Relaxed structures from a DFT study of MeCHO adsorbed on bare Mo(110)

They can include metastable forms and reference structures, such as a clean host or a free molecule. Learned potentials proposed many of the starting structures, and made any amorphous part.

A slab (C2H4Mo64O), relaxed in r2SCAN+rVV10 with the first 32 atoms held:
71
Lattice="10.8912 0 0 -3.6304 10.2683 0 0 0 28" pbc="T T F"
Mo 0.908 1.284 5
Mo 3.63 1.284 5
Mo 6.353 1.284 5
Mo 9.076 1.284 5
Mo 0 3.851 5
Mo 2.723 3.851 5
Mo 5.446 3.851 5
Mo 8.168 3.851 5
Mo -0.908 6.418 5
Mo 1.815 6.418 5
Mo 4.538 6.418 5
Mo 7.261 6.418 5
Mo -1.815 8.985 5
Mo 0.908 8.985 5
Mo 3.63 8.985 5
Mo 6.353 8.985 5
Mo 0 0 7.223
Mo 2.723 0 7.223
Mo 5.446 0 7.223
Mo 8.168 0 7.223
Mo -0.908 2.567 7.223
Mo 1.815 2.567 7.223
Mo 4.538 2.567 7.223
Mo 7.261 2.567 7.223
Mo -1.815 5.134 7.223
Mo 0.908 5.134 7.223
Mo 3.63 5.134 7.223
Mo 6.353 5.134 7.223
Mo -2.723 7.701 7.223
Mo 0 7.701 7.223
Mo 2.723 7.701 7.223
Mo 5.446 7.701 7.223
Mo 3.609 1.271 9.427
Mo 7.286 6.439 9.421
Mo 3.632 8.979 9.445
Mo 0.904 1.285 9.452
Mo 6.345 1.287 9.464
Mo 9.068 1.293 9.455
Mo 2.729 3.849 9.463
Mo -0.001 3.851 9.455
Mo 5.451 3.853 9.463
Mo 8.165 3.854 9.47
Mo -0.903 6.416 9.456
Mo 1.822 6.41 9.45
Mo 4.548 6.407 9.463
Mo -1.812 8.988 9.457
Mo 0.912 8.978 9.459
Mo 6.353 8.987 9.454
Mo 2.72 0.016 11.575
Mo 8.146 0.004 11.593
Mo 4.553 2.533 11.633
Mo 1.814 2.557 11.582
Mo 9.975 2.572 11.596
Mo 0.937 5.12 11.586
Mo 3.599 5.146 11.65
Mo 9.052 5.136 11.591
Mo 6.395 5.186 11.608
Mo -2.711 7.697 11.578
Mo 0 7.693 11.581
Mo 2.759 7.663 11.591
Mo 5.446 7.721 11.575
Mo 1.819 10.243 11.568
Mo -3.624 10.265 11.582
Mo 7.294 2.505 11.673
O 5.137 4.364 13.079
C 5.624 3.037 13.433
H 6.745 3.135 13.608
H 3.927 2.496 14.646
C 5.014 2.546 14.725
H 5.389 1.545 14.941
H 5.272 3.212 15.555

A slab (C2H4Mo64O), relaxed in rev-vdW-DF2 with the first 32 atoms held:
71
Lattice="10.9054 0 0 -3.6351 10.2817 0 0 0 28.0364" pbc="T T F"
Mo 0.909 1.286 5.007
Mo 3.635 1.286 5.007
Mo 6.361 1.286 5.007
Mo 9.088 1.286 5.007
Mo 0 3.856 5.007
Mo 2.727 3.856 5.007
Mo 5.453 3.856 5.007
Mo 8.179 3.856 5.007
Mo -0.909 6.426 5.007
Mo 1.817 6.426 5.007
Mo 4.544 6.426 5.007
Mo 7.27 6.426 5.007
Mo -1.817 8.997 5.007
Mo 0.909 8.997 5.007
Mo 3.635 8.997 5.007
Mo 6.361 8.997 5.007
Mo 0 0 7.232
Mo 2.727 0 7.232
Mo 5.453 0 7.232
Mo 8.179 0 7.232
Mo -0.909 2.57 7.232
Mo 1.817 2.57 7.232
Mo 4.544 2.57 7.232
Mo 7.27 2.57 7.232
Mo -1.817 5.141 7.232
Mo 0.909 5.141 7.232
Mo 3.635 5.141 7.232
Mo 6.361 5.141 7.232
Mo -2.727 7.711 7.232
Mo 0 7.711 7.232
Mo 2.727 7.711 7.232
Mo 5.453 7.711 7.232
Mo 9.065 1.264 9.435
Mo 1.84 6.439 9.446
Mo 0.907 1.292 9.464
Mo 3.625 1.296 9.468
Mo 6.356 1.288 9.469
Mo 0.003 3.865 9.467
Mo 2.727 3.859 9.466
Mo 5.455 3.857 9.466
Mo 8.184 3.856 9.48
Mo -0.899 6.417 9.481
Mo 4.55 6.422 9.466
Mo 7.282 6.413 9.466
Mo -1.82 8.998 9.455
Mo 0.907 9.003 9.471
Mo 3.635 8.996 9.469
Mo 6.363 8.991 9.463
Mo 2.689 0.034 11.597
Mo 5.463 0.003 11.599
Mo 9.974 2.493 11.588
Mo 4.521 2.582 11.596
Mo 7.26 2.573 11.603
Mo 3.63 5.144 11.601
Mo 6.393 5.126 11.604
Mo 0.953 5.155 11.648
Mo -2.698 7.697 11.599
Mo 2.729 7.705 11.595
Mo 5.46 7.705 11.592
Mo 0.006 7.758 11.574
Mo -3.622 10.258 11.588
Mo 4.525 10.275 11.591
Mo 1.767 2.609 11.672
Mo -1.808 5.181 11.691
O -0.318 4.805 13.264
C 0.193 3.462 13.376
H -0.745 2.783 13.545
H 1.373 2.258 14.74
C 0.991 3.286 14.661
H 1.842 3.98 14.686
H 0.349 3.49 15.535

A slab (C2H4Mo64O), relaxed in vdW-DF2 with the first 32 atoms held:
71
Lattice="11.1831 0 0 -3.7277 10.5435 0 0 0 28.7504" pbc="T T F"
Mo 0.932 1.318 5.134
Mo 3.727 1.318 5.134
Mo 6.523 1.318 5.134
Mo 9.319 1.318 5.134
Mo 0 3.954 5.134
Mo 2.796 3.954 5.134
Mo 5.592 3.954 5.134
Mo 8.387 3.954 5.134
Mo -0.932 6.59 5.134
Mo 1.864 6.59 5.134
Mo 4.66 6.59 5.134
Mo 7.456 6.59 5.134
Mo -1.864 9.226 5.134
Mo 0.932 9.226 5.134
Mo 3.727 9.226 5.134
Mo 6.523 9.226 5.134
Mo 0 0 7.417
Mo 2.796 0 7.417
Mo 5.592 0 7.417
Mo 8.387 0 7.417
Mo -0.932 2.636 7.417
Mo 1.864 2.636 7.417
Mo 4.66 2.636 7.417
Mo 7.456 2.636 7.417
Mo -1.864 5.272 7.417
Mo 0.932 5.272 7.417
Mo 3.727 5.272 7.417
Mo 6.523 5.272 7.417
Mo -2.796 7.907 7.417
Mo 0 7.907 7.417
Mo 2.796 7.907 7.417
Mo 5.592 7.907 7.417
Mo 0.932 1.326 9.708
Mo 3.712 1.333 9.715
Mo 6.518 1.321 9.713
Mo 9.298 1.296 9.681
Mo 0.003 3.96 9.719
Mo 2.794 3.96 9.711
Mo 5.592 3.955 9.712
Mo 8.396 3.952 9.728
Mo -0.92 6.578 9.726
Mo 1.89 6.605 9.685
Mo 4.668 6.586 9.711
Mo 7.469 6.574 9.709
Mo -1.867 9.226 9.698
Mo 0.929 9.233 9.716
Mo 3.728 9.226 9.712
Mo 6.525 9.218 9.706
Mo 2.75 0.034 11.894
Mo 5.605 0.003 11.896
Mo 10.225 2.523 11.892
Mo 4.626 2.648 11.892
Mo 7.446 2.633 11.896
Mo 1.001 5.31 11.938
Mo 3.719 5.277 11.896
Mo 6.564 5.252 11.902
Mo -2.761 7.883 11.896
Mo 2.803 7.905 11.89
Mo 5.599 7.9 11.888
Mo 0.01 7.964 11.868
Mo 4.632 10.532 11.889
Mo 7.463 10.515 11.883
Mo 1.805 2.663 11.984
Mo -1.867 5.318 11.99
O -0.308 4.887 13.558
C 0.185 3.516 13.763
H -0.742 2.885 13.947
H 1.877 4.035 15.04
C 0.979 3.418 15.072
H 1.274 2.383 15.257
H 0.357 3.756 15.909
